Relaxed structures from a DFT study of gaseous TaCl5(thf); name: pentachloro(tetrahydrofuran)tantalum

They can include metastable forms and fragments. An ion may have rearranged or come apart. Learned potentials proposed many of the starting structures.

The neutral form of TaCl5(thf) (4 C, 5 Cl, 8 H, 1 O and 1 Ta atoms, singlet), relaxed in ωB97X-D3(BJ):
19
pbc="F F F"
Ta 2.456 0.149 0.035
Cl 2.358 -1.559 -1.546
Cl 2.091 1.828 1.608
Cl 4.715 0.298 0.072
Cl 2.297 -1.447 1.728
Cl 2.142 1.709 -1.672
C -1.982 0.072 -0.771
C -1.984 -0.302 0.713
C -0.623 0.191 1.171
O 0.241 0.009 0.004
C -0.562 -0.272 -1.186
H -2.723 -0.482 -1.363
H -2.171 1.149 -0.9
H -2.798 0.169 1.282
H -2.062 -1.394 0.837
H -0.619 1.263 1.413
H -0.179 -0.374 2
H -0.435 -1.339 -1.42
H -0.159 0.334 -2.005

The cation of TaCl5(thf) (4 C, 5 Cl, 8 H, 1 O and 1 Ta atoms, charge +1, doublet), relaxed in ωB97X-D3(BJ):
19
pbc="F F F"
Ta 2.433 -0.082 0.058
Cl 2.345 -1.512 -1.672
Cl 2.079 2.054 1.203
Cl 4.654 0.17 0.057
Cl 2.315 -1.302 1.941
Cl 2.102 1.915 -1.337
C -1.952 0.111 -0.77
C -1.989 -0.309 0.699
C -0.618 0.108 1.19
O 0.272 -0.128 0.026
C -0.556 -0.296 -1.198
H -2.715 -0.389 -1.383
H -2.089 1.198 -0.871
H -2.785 0.187 1.272
H -2.121 -1.398 0.797
H -0.558 1.18 1.424
H -0.222 -0.484 2.024
H -0.481 -1.356 -1.476
H -0.114 0.331 -1.982

The anion of TaCl5(thf) (4 C, 5 Cl, 8 H, 1 O and 1 Ta atoms, charge -1, doublet), relaxed in ωB97X-D3(BJ):
19
pbc="F F F"
Ta 2.154 0.853 0.754
Cl 2.272 -1.221 1.961
Cl 1.622 2.765 -0.6
Cl 4.242 1.661 1.492
Cl 0.933 1.881 2.561
Cl 3.086 -0.275 -1.165
C -1.69 -0.331 -1.277
C -1.838 -1.092 0.044
C -0.868 -0.348 0.952
O 0.193 0.085 0.067
C -0.193 -0.051 -1.323
H -2.028 -0.903 -2.154
H -2.257 0.614 -1.241
H -2.863 -1.085 0.443
H -1.521 -2.14 -0.079
H -1.312 0.552 1.405
H -0.408 -0.957 1.74
H 0.385 -0.886 -1.747
H 0.091 0.877 -1.834

The neutral form of TaCl4(thf) (4 C, 4 Cl, 8 H, 1 O and 1 Ta atoms, doublet), relaxed in ωB97X-D3(BJ):
18
pbc="F F F"
Ta -0.596 2.468 -0.134
Cl -0.904 4.746 0.142
Cl 0.727 2.26 1.754
Cl 0.256 2.565 -2.276
Cl -2.826 1.876 -0.156
C 0.907 -1.761 -0.459
C 0.08 -1.781 0.829
C -0.925 -0.663 0.596
O -0.233 0.288 -0.272
C 1.03 -0.272 -0.734
H 1.889 -2.242 -0.353
H 0.365 -2.26 -1.279
H 0.717 -1.546 1.696
H -0.416 -2.744 1.016
H -1.223 -0.134 1.51
H -1.826 -0.993 0.059
H 1.139 -0.002 -1.791
H 1.838 0.194 -0.147

The cation of TaCl4(thf) (4 C, 4 Cl, 8 H, 1 O and 1 Ta atoms, charge +1, singlet), relaxed in ωB97X-D3(BJ):
18
pbc="F F F"
Ta 0.047 2.387 0.825
Cl 0.256 4.368 1.841
Cl 1.172 1.247 2.407
Cl 1.125 2.984 -1.044
Cl -2.193 2.367 0.836
C 0.375 -1.614 -1.17
C -0.337 -1.906 0.151
C -1.038 -0.595 0.45
O -0.137 0.444 -0.113
C 0.89 -0.202 -0.968
H 1.197 -2.312 -1.382
H -0.331 -1.649 -2.014
H 0.388 -2.145 0.944
H -1.055 -2.735 0.083
H -1.165 -0.386 1.52
H -1.999 -0.481 -0.071
H 0.965 0.395 -1.884
H 1.839 -0.168 -0.412

The anion of TaCl4(thf) (4 C, 4 Cl, 8 H, 1 O and 1 Ta atoms, charge -1, triplet), relaxed in ωB97X-D3(BJ):
18
pbc="F F F"
Ta -0.59 2.517 -0.113
Cl -0.809 4.879 0.284
Cl 0.737 1.957 1.825
Cl 0.505 2.639 -2.245
Cl -2.915 1.929 -0.047
C 0.937 -1.766 -0.415
C 0.108 -1.711 0.87
C -0.966 -0.686 0.518
O -0.351 0.203 -0.439
C 0.938 -0.303 -0.841
H 1.957 -2.154 -0.264
H 0.439 -2.392 -1.174
H 0.723 -1.332 1.701
H -0.321 -2.683 1.162
H -1.301 -0.092 1.377
H -1.846 -1.141 0.036
H 1.039 -0.135 -1.921
H 1.717 0.273 -0.315
